Relaxed surfaces of AsTa2 (P4/nmm)

Miller indices refer to the conventional cell with roughly a = 3.4 Å, c = 9.0 Å. A slab's termination, or an adsorbate's site, needn't be the most stable one. Unless it was free, the lattice is the bulk crystal's, which may come from another functional.

A (001) slab (4 As and 8 Ta atoms), relaxed in r2SCAN:
12
Lattice="3.3933 0 0 0 3.3933 0 0 0 31.271" pbc="T T F"
As 2.545 2.545 7.469
Ta 0.848 0.848 8.579
Ta 2.545 2.545 10.258
Ta 0.848 0.848 11.787
Ta 2.545 2.545 13.499
As 0.848 0.848 14.581
As 2.545 2.545 16.69
Ta 0.848 0.848 17.772
Ta 2.545 2.545 19.484
Ta 0.848 0.848 21.013
Ta 2.545 2.545 22.692
As 0.848 0.848 23.802

A (102) slab (10 As and 20 Ta atoms), relaxed in r2SCAN:
30
Lattice="3.3933 0 0 0 11.4821 0 0 0 28.1102" pbc="T T F"
Ta 0.848 2.62 7.643
As 2.545 4.665 7.684
Ta 2.545 0.458 7.947
As 0.848 10.005 8.441
Ta 0.848 5.272 9.584
Ta 2.545 2.927 9.883
Ta 0.848 0.668 10.236
Ta 2.545 9.784 10.495
As 0.848 7.838 11.093
As 2.545 5.206 11.519
Ta 0.848 3.255 12.201
Ta 2.545 0.837 12.526
Ta 0.848 10.079 12.896
Ta 2.545 7.698 13.181
As 0.848 5.833 13.945
As 2.545 3.091 14.165
Ta 0.848 1.227 14.929
Ta 2.545 10.328 15.214
Ta 0.848 8.087 15.584
Ta 2.545 5.669 15.91
As 0.848 3.719 16.591
As 2.545 1.086 17.018
Ta 0.848 10.623 17.615
Ta 2.545 8.256 17.874
Ta 0.848 5.998 18.227
Ta 2.545 3.653 18.526
As 2.545 10.401 19.669
Ta 0.848 8.467 20.163
As 0.848 4.259 20.426
Ta 2.545 6.305 20.467

A (212) slab (16 As and 32 Ta atoms), relaxed in r2SCAN:
48
Lattice="7.5877 0 0 1.5175 9.7464 0 0 0 26.1861" pbc="T T F"
As 5.843 9.028 7.634
As 6.606 4.759 7.832
Ta 1.12 6.394 7.77
Ta 3.425 8.002 7.846
Ta 1.131 3.487 8.701
Ta 3.373 5.217 8.804
Ta 5.642 6.852 9.07
Ta 7.966 8.641 9.074
As 3.488 2.595 9.205
As 1.093 0.26 9.256
Ta 5.668 3.723 10.037
Ta 7.977 5.634 10.235
Ta 2.657 7.377 10.411
Ta 4.909 9.296 10.417
As 5.69 0.765 10.749
As 7.94 2.921 11.02
Ta 2.657 4.184 11.438
Ta 4.912 6.099 11.637
Ta 7.179 7.844 11.763
Ta 0.381 0.002 11.887
As 2.664 1.27 12.239
As 4.928 3.448 12.487
Ta 7.206 4.702 12.877
Ta 1.887 6.596 13.014
Ta 4.183 8.348 13.172
Ta 4.935 0.496 13.309
As 7.213 1.75 13.699
As 1.889 3.929 13.948
Ta 4.172 5.196 14.299
Ta 6.479 7.1 14.424
Ta 8.746 8.846 14.549
Ta 1.896 1.014 14.748
As 4.2 2.277 15.166
As 6.45 4.433 15.437
Ta 1.162 5.649 15.769
Ta 3.413 7.568 15.775
Ta 5.68 9.311 15.951
Ta 6.472 1.475 16.15
As 3.46 4.939 16.93
As 1.065 2.603 16.981
Ta 5.692 6.304 17.112
Ta 8.016 8.092 17.116
Ta 2.697 9.727 17.383
Ta 3.421 1.711 17.485
Ta 2.645 6.942 18.34
As 5.534 0.439 18.354
Ta 4.95 8.551 18.416
As 7.815 5.917 18.552

A (111) slab (10 As and 20 Ta atoms), relaxed in r2SCAN:
30
Lattice="4.7989 0 0 2.3994 9.5675 0 0 0 25.974" pbc="T T F"
As 4.799 1.401 7.03
Ta 2.4 2.011 7.87
Ta 4.799 3.579 8.428
Ta 2.399 4.875 8.788
As 2.399 7.474 8.804
Ta 4.799 6.501 9.144
As 2.4 0.142 9.624
Ta 4.799 1.161 9.944
Ta 2.399 2.814 10.56
Ta 4.799 4.376 11.019
Ta 2.399 6.103 11.364
As 4.799 7.111 11.614
As 2.399 9.057 11.979
Ta 2.4 0.518 12.284
Ta 4.799 2.201 12.767
Ta 2.399 3.756 13.207
Ta 4.799 5.439 13.69
As 2.399 6.467 13.995
As 4.799 8.414 14.36
Ta 2.399 9.422 14.609
Ta 2.4 1.581 14.955
Ta 4.799 3.143 15.414
Ta 2.399 4.796 16.03
As 4.799 5.815 16.35
Ta 4.799 9.024 16.829
Ta 4.799 1.082 17.186
As 2.399 8.051 17.169
Ta 2.399 2.378 17.546
Ta 4.799 3.946 18.104
As 2.399 4.556 18.944

A (211) slab (14 As and 28 Ta atoms), relaxed in r2SCAN:
42
Lattice="7.5877 0 0 -3.0351 9.3853 0 0 0 24.9822" pbc="T T F"
As 3.604 4.638 7.598
Ta -1.896 6.258 7.838
Ta 0.365 7.861 8.156
As 2.716 8.968 8.163
Ta 5.73 3.253 8.265
As 0.491 2.302 8.57
Ta 0.371 4.946 8.632
Ta 2.636 6.513 9.142
Ta -2.659 8.316 9.435
Ta 2.638 3.272 9.614
As 2.639 0.14 9.941
Ta 4.959 5.08 10.123
As 4.905 2.242 10.419
Ta -0.38 6.764 10.586
Ta 1.883 8.638 10.942
Ta -0.365 3.414 11.051
As 7.212 0.423 11.466
Ta 1.879 5.29 11.547
As 1.9 2.518 11.982
Ta 4.165 7.022 11.951
Ta -1.142 8.872 12.425
Ta 4.177 3.703 12.558
As 4.17 0.671 13
Ta -1.129 5.553 13.032
Ta 1.156 7.285 13.435
As 6.446 2.767 13.516
Ta 3.4 9.162 13.931
Ta 1.152 3.938 14.04
Ta 3.415 5.811 14.397
As 1.165 0.948 14.564
Ta -1.924 7.495 14.859
As 3.431 3.05 15.041
Ta 0.397 9.303 15.369
Ta 5.694 4.26 15.547
Ta 0.399 6.062 15.84
As 5.58 0.888 16.413
Ta 2.664 7.629 16.35
Ta -2.695 9.323 16.717
As 0.319 3.607 16.819
Ta 2.67 4.715 16.826
Ta 4.931 6.317 17.144
As -0.569 7.937 17.384
